Relaxed crystal structures

BaTaAg (P-3m1), relaxed in r2SCAN:
{"group": "P-3m1", "cell": {"a": 4.708, "c": 21.202}, "sites": [["Ba", "2c", 0, 0, 0.1027], ["Ba", "2d", "1/3", "2/3", 0.2986], ["Ta", "2c", 0, 0, 0.4386], ["Ta", "2d", "1/3", "2/3", 0.4765], ["Ag", "2d", "1/3", "2/3", 0.0003], ["Ag", "2d", "1/3", "2/3", 0.6047]]}

BaTaAg (P63/mmc), relaxed in r2SCAN:
{"group": "P6_3/mmc", "cell": {"a": 4.629, "c": 10.212}, "sites": [["Ba", "2a", 0, 0, 0], ["Ta", "2c", "1/3", "2/3", 0.25], ["Ag", "2d", "1/3", "2/3", 0.75]]}

BaTaAg (Pmmn), relaxed in r2SCAN:
{"group": "Pmmn", "origin": 1, "cell": {"a": 4.682, "b": 4.763, "c": 105.068}, "sites": [["Ta", "2a", 0, 0, 0], ["Ta", "2b", 0, 0.5, 0.0156], ["Ta", "2b", 0.5, 0, 0.0155], ["Ta", "2a", 0, 0, 0.0311], ["Ta", "2a", 0.5, 0.5, 0.0311], ["Ta", "2b", 0, 0.5, 0.0465], ["Ta", "2b", 0.5, 0, 0.0466], ["Ta", "2a", 0, 0, 0.0624], ["Ta", "2a", 0.5, 0.5, 0.0624], ["Ta", "2b", 0, 0.5, 0.0777], ["Ta", "2b", 0.5, 0, 0.0783], ["Ta", "2a", 0, 0, 0.0921], ["Ta", "2a", 0.5, 0.5, 0.092], ["Ag", "2b", 0, 0.5, 0.1083], ["Ba", "2b", 0.5, 0, 0.1192], ["Ba", "2b", 0, 0.5, 0.1448], ["Ag", "2b", 0.5, 0, 0.1544], ["Ag", "2a", 0.5, 0.5, 0.17], ["Ba", "2a", 0, 0, 0.1788], ["Ba", "2a", 0.5, 0.5, 0.2066], ["Ag", "2a", 0, 0, 0.2156], ["Ag", "2b", 0, 0.5, 0.2315], ["Ba", "2b", 0.5, 0, 0.2405], ["Ba", "2b", 0, 0.5, 0.268], ["Ag", "2b", 0.5, 0, 0.277], ["Ag", "2a", 0.5, 0.5, 0.2929], ["Ba", "2a", 0, 0, 0.3019], ["Ba", "2a", 0.5, 0.5, 0.3295], ["Ag", "2a", 0, 0, 0.3384], ["Ag", "2b", 0, 0.5, 0.3544], ["Ba", "2b", 0.5, 0, 0.3633], ["Ba", "2b", 0, 0.5, 0.3909], ["Ag", "2b", 0.5, 0, 0.3999], ["Ag", "2a", 0.5, 0.5, 0.4158], ["Ba", "2a", 0, 0, 0.4248], ["Ba", "2a", 0.5, 0.5, 0.4523], ["Ag", "2a", 0, 0, 0.4613], ["Ag", "2b", 0, 0.5, 0.4773], ["Ba", "2b", 0.5, 0, 0.4862]]}

BaTaAg (Cmmm), relaxed in r2SCAN:
{"group": "Cmmm", "cell": {"a": 4.738, "b": 218.918, "c": 4.661}, "sites": [["Ta", "2a", 0, 0, 0], ["Ta", "2c", 0.5, 0, 0.5], ["Ta", "4i", 0.5, 0.0075, 0], ["Ta", "4j", 0, 0.0075, 0.5], ["Ta", "4i", 0, 0.015, 0], ["Ta", "4j", 0.5, 0.015, 0.5], ["Ta", "4i", 0.5, 0.0225, 0], ["Ta", "4j", 0, 0.0225, 0.5], ["Ta", "4i", 0, 0.0302, 0], ["Ta", "4j", 0.5, 0.0302, 0.5], ["Ta", "4i", 0.5, 0.0376, 0], ["Ta", "4j", 0, 0.0376, 0.5], ["Ta", "4i", 0, 0.0445, 0], ["Ta", "4j", 0.5, 0.0446, 0.5], ["Ag", "4i", 0.5, 0.0524, 0], ["Ag", "4j", 0, 0.0523, 0.5], ["Ba", "4i", 0, 0.0639, 0], ["Ba", "4j", 0.5, 0.0801, 0.5], ["Ba", "4i", 0, 0.0938, 0], ["Ag", "4j", 0.5, 0.0977, 0.5], ["Ag", "4j", 0, 0.1057, 0.5], ["Ba", "4i", 0.5, 0.1099, 0], ["Ba", "4j", 0, 0.1233, 0.5], ["Ag", "4i", 0.5, 0.1276, 0], ["Ag", "4i", 0, 0.1353, 0], ["Ba", "4j", 0.5, 0.1396, 0.5], ["Ba", "4i", 0, 0.1529, 0], ["Ag", "4j", 0.5, 0.1572, 0.5], ["Ag", "4j", 0, 0.1649, 0.5], ["Ba", "4i", 0.5, 0.1692, 0], ["Ba", "4j", 0, 0.1825, 0.5], ["Ag", "4i", 0.5, 0.1869, 0], ["Ag", "4i", 0, 0.1946, 0], ["Ba", "4j", 0.5, 0.1989, 0.5], ["Ba", "4i", 0, 0.2122, 0], ["Ag", "4j", 0.5, 0.2165, 0.5], ["Ag", "4j", 0, 0.2242, 0.5], ["Ba", "4i", 0.5, 0.2285, 0], ["Ba", "4j", 0, 0.2418, 0.5], ["Ag", "4i", 0.5, 0.2461, 0]]}

BaTaAg (Cmmm), relaxed in r2SCAN:
{"group": "Cmmm", "cell": {"a": 4.763, "b": 213.996, "c": 4.663}, "sites": [["Ta", "2a", 0, 0, 0], ["Ta", "2c", 0.5, 0, 0.5], ["Ta", "4i", 0.5, 0.0077, 0], ["Ta", "4j", 0, 0.0077, 0.5], ["Ta", "4i", 0, 0.0153, 0], ["Ta", "4j", 0.5, 0.0153, 0.5], ["Ta", "4i", 0.5, 0.0229, 0], ["Ta", "4j", 0, 0.0229, 0.5], ["Ta", "4i", 0, 0.0308, 0], ["Ta", "4j", 0.5, 0.0308, 0.5], ["Ta", "4i", 0.5, 0.0383, 0], ["Ta", "4j", 0, 0.0385, 0.5], ["Ta", "4i", 0, 0.045, 0], ["Ta", "4j", 0.5, 0.045, 0.5], ["Ba", "4j", 0, 0.0596, 0.5], ["Ag", "4i", 0.5, 0.0653, 0], ["Ag", "4i", 0, 0.0728, 0], ["Ba", "4j", 0.5, 0.077, 0.5], ["Ba", "4i", 0, 0.0908, 0], ["Ag", "4j", 0.5, 0.0953, 0.5], ["Ag", "4j", 0, 0.1031, 0.5], ["Ba", "4i", 0.5, 0.1075, 0], ["Ba", "4j", 0, 0.121, 0.5], ["Ag", "4i", 0.5, 0.1254, 0], ["Ag", "4i", 0, 0.1332, 0], ["Ba", "4j", 0.5, 0.1376, 0.5], ["Ba", "4i", 0, 0.1512, 0], ["Ag", "4j", 0.5, 0.1556, 0.5], ["Ag", "4j", 0, 0.1634, 0.5], ["Ba", "4i", 0.5, 0.1678, 0], ["Ba", "4j", 0, 0.1813, 0.5], ["Ag", "4i", 0.5, 0.1857, 0], ["Ag", "4i", 0, 0.1936, 0], ["Ba", "4j", 0.5, 0.198, 0.5], ["Ba", "4i", 0, 0.2115, 0], ["Ag", "4j", 0.5, 0.2159, 0.5], ["Ag", "4j", 0, 0.2238, 0.5], ["Ba", "4i", 0.5, 0.2281, 0], ["Ba", "4j", 0, 0.2417, 0.5], ["Ag", "4i", 0.5, 0.2461, 0]]}

BaTaAg (P-3m1), relaxed in r2SCAN:
{"group": "P-3m1", "cell": {"a": 4.747, "c": 133.211}, "sites": [["Ta", "2d", "1/3", "2/3", 0.0035], ["Ta", "2c", 0, 0, 0.0106], ["Ta", "2d", "2/3", "1/3", 0.0176], ["Ta", "2d", "1/3", "2/3", 0.0246], ["Ta", "2c", 0, 0, 0.0318], ["Ta", "2d", "2/3", "1/3", 0.0389], ["Ta", "2d", "1/3", "2/3", 0.0457], ["Ta", "2c", 0, 0, 0.0529], ["Ta", "2d", "2/3", "1/3", 0.06], ["Ta", "2d", "1/3", "2/3", 0.0669], ["Ta", "2c", 0, 0, 0.074], ["Ta", "2d", "2/3", "1/3", 0.0811], ["Ta", "2d", "1/3", "2/3", 0.0873], ["Ag", "2c", 0, 0, 0.0943], ["Ba", "2d", "2/3", "1/3", 0.1094], ["Ba", "2d", "1/3", "2/3", 0.1406], ["Ag", "2c", 0, 0, 0.1568], ["Ag", "2d", "2/3", "1/3", 0.1567], ["Ba", "2d", "1/3", "2/3", 0.173], ["Ba", "2c", 0, 0, 0.203], ["Ag", "2d", "1/3", "2/3", 0.2191], ["Ag", "2d", "2/3", "1/3", 0.2193], ["Ba", "2c", 0, 0, 0.2354], ["Ba", "2d", "2/3", "1/3", 0.2654], ["Ag", "2c", 0, 0, 0.2815], ["Ag", "2d", "1/3", "2/3", 0.2817], ["Ba", "2d", "2/3", "1/3", 0.2978], ["Ba", "2d", "1/3", "2/3", 0.3278], ["Ag", "2c", 0, 0, 0.3441], ["Ag", "2d", "2/3", "1/3", 0.3439], ["Ba", "2d", "1/3", "2/3", 0.3602], ["Ba", "2c", 0, 0, 0.3902], ["Ag", "2d", "1/3", "2/3", 0.4063], ["Ag", "2d", "2/3", "1/3", 0.4065], ["Ba", "2c", 0, 0, 0.4226], ["Ba", "2d", "2/3", "1/3", 0.4526], ["Ag", "2c", 0, 0, 0.4687], ["Ag", "2d", "1/3", "2/3", 0.4689], ["Ba", "2d", "2/3", "1/3", 0.485]]}

BaTaAg (P21/m), relaxed in r2SCAN:
{"group": "P2_1/m", "cell": {"a": 68.595, "b": 4.76, "c": 6.585, "beta": 88.63}, "sites": [["Ta", "2e", 0.0168, 0.25, -0.0061], ["Ta", "2e", 0.0169, 0.25, 0.4976], ["Ta", "2e", 0.017, 0.75, 0.2457], ["Ta", "2e", 0.017, 0.75, 0.7457], ["Ta", "2e", 0.05, 0.25, 0.2374], ["Ta", "2e", 0.0509, 0.25, 0.7372], ["Ta", "2e", 0.0512, 0.75, -0.0154], ["Ta", "2e", 0.0512, 0.75, 0.4896], ["Ta", "2e", 0.0826, 0.25, -0.0104], ["Ta", "2e", 0.0826, 0.25, 0.4689], ["Ta", "2e", 0.0837, 0.75, 0.2291], ["Ta", "2e", 0.0853, 0.75, 0.7283], ["Ag", "2e", 0.1149, 0.25, 0.7218], ["Ba", "2e", 0.1299, 0.25, 0.2186], ["Ba", "2e", 0.1479, 0.75, 0.7175], ["Ag", "2e", 0.1683, 0.75, 0.1974], ["Ag", "2e", 0.1768, 0.25, 0.9654], ["Ba", "2e", 0.1954, 0.25, 0.451], ["Ba", "2e", 0.2143, 0.75, 0.943], ["Ag", "2e", 0.2332, 0.75, 0.4504], ["Ag", "2e", 0.2421, 0.25, 0.6775], ["Ba", "2e", 0.2614, 0.25, 0.1868], ["Ba", "2e", 0.2796, 0.75, 0.6814], ["Ag", "2e", 0.2989, 0.75, 0.164], ["Ag", "2e", 0.3077, 0.25, 0.9327], ["Ba", "2e", 0.3268, 0.25, 0.4159], ["Ba", "2e", 0.3452, 0.75, 0.9108], ["Ag", "2e", 0.3644, 0.75, 0.4188], ["Ag", "2e", 0.3732, 0.25, 0.646], ["Ba", "2e", 0.3924, 0.25, 0.1541], ["Ba", "2e", 0.4108, 0.75, 0.6493], ["Ag", "2e", 0.43, 0.75, 0.132], ["Ag", "2e", 0.4388, 0.25, 0.9007], ["Ba", "2e", 0.458, 0.25, 0.3834], ["Ba", "2e", 0.4764, 0.75, 0.8787], ["Ag", "2e", 0.4956, 0.75, 0.3865]]}

BaTaAg (P-4m2), relaxed in r2SCAN:
{"group": "P-4m2", "cell": {"a": 4.725, "c": 104.981}, "sites": [["Ta", "1a", 0, 0, 0], ["Ta", "1b", 0.5, 0.5, 0], ["Ta", "2g", 0, 0.5, 0.0156], ["Ta", "2g", 0.5, 0, 0.0155], ["Ta", "2e", 0, 0, 0.0311], ["Ta", "2f", 0.5, 0.5, 0.0311], ["Ta", "2g", 0, 0.5, 0.0465], ["Ta", "2g", 0.5, 0, 0.0466], ["Ta", "2e", 0, 0, 0.0624], ["Ta", "2f", 0.5, 0.5, 0.0624], ["Ta", "2g", 0, 0.5, 0.0777], ["Ta", "2g", 0.5, 0, 0.0783], ["Ta", "2e", 0, 0, 0.0919], ["Ta", "2f", 0.5, 0.5, 0.092], ["Ag", "2g", 0, 0.5, 0.1082], ["Ba", "2g", 0.5, 0, 0.1191], ["Ba", "2g", 0, 0.5, 0.1449], ["Ag", "2g", 0.5, 0, 0.1545], ["Ag", "2f", 0.5, 0.5, 0.1701], ["Ba", "2e", 0, 0, 0.179], ["Ba", "2f", 0.5, 0.5, 0.2065], ["Ag", "2e", 0, 0, 0.2155], ["Ag", "2g", 0.5, 0, 0.2315], ["Ba", "2g", 0, 0.5, 0.2405], ["Ba", "2g", 0.5, 0, 0.268], ["Ag", "2g", 0, 0.5, 0.277], ["Ag", "2e", 0, 0, 0.293], ["Ba", "2f", 0.5, 0.5, 0.3019], ["Ba", "2e", 0, 0, 0.3294], ["Ag", "2f", 0.5, 0.5, 0.3384], ["Ag", "2g", 0, 0.5, 0.3544], ["Ba", "2g", 0.5, 0, 0.3634], ["Ba", "2g", 0, 0.5, 0.3909], ["Ag", "2g", 0.5, 0, 0.3999], ["Ag", "2f", 0.5, 0.5, 0.4158], ["Ba", "2e", 0, 0, 0.4248], ["Ba", "2f", 0.5, 0.5, 0.4523], ["Ag", "2e", 0, 0, 0.4613], ["Ag", "2g", 0.5, 0, 0.4773], ["Ba", "2g", 0, 0.5, 0.4863]]}

BaTaAg (Pmma), relaxed in r2SCAN:
{"group": "Pmma", "cell": {"a": 4.716, "b": 4.734, "c": 64.599}, "sites": [["Ba", "2e", 0.25, 0, 0.0276], ["Ba", "2e", 0.25, 0, 0.2275], ["Ba", "2e", 0.25, 0, 0.6303], ["Ba", "2e", 0.25, 0, 0.8726], ["Ba", "2f", 0.25, 0.5, 0.1723], ["Ba", "2f", 0.25, 0.5, 0.3277], ["Ba", "2f", 0.25, 0.5, 0.7276], ["Ba", "2f", 0.25, 0.5, 0.9277], ["Ta", "2e", 0.25, 0, 0.4138], ["Ta", "2e", 0.25, 0, 0.4618], ["Ta", "2e", 0.25, 0, 0.5124], ["Ta", "2e", 0.25, 0, 0.564], ["Ta", "2f", 0.25, 0.5, 0.4368], ["Ta", "2f", 0.25, 0.5, 0.4877], ["Ta", "2f", 0.25, 0.5, 0.5381], ["Ta", "2f", 0.25, 0.5, 0.5861], ["Ag", "2e", 0.25, 0, 0.0868], ["Ag", "2e", 0.25, 0, 0.2867], ["Ag", "2e", 0.25, 0, 0.6879], ["Ag", "2e", 0.25, 0, 0.813], ["Ag", "2f", 0.25, 0.5, 0.1127], ["Ag", "2f", 0.25, 0.5, 0.3872], ["Ag", "2f", 0.25, 0.5, 0.787], ["Ag", "2f", 0.25, 0.5, 0.987]]}
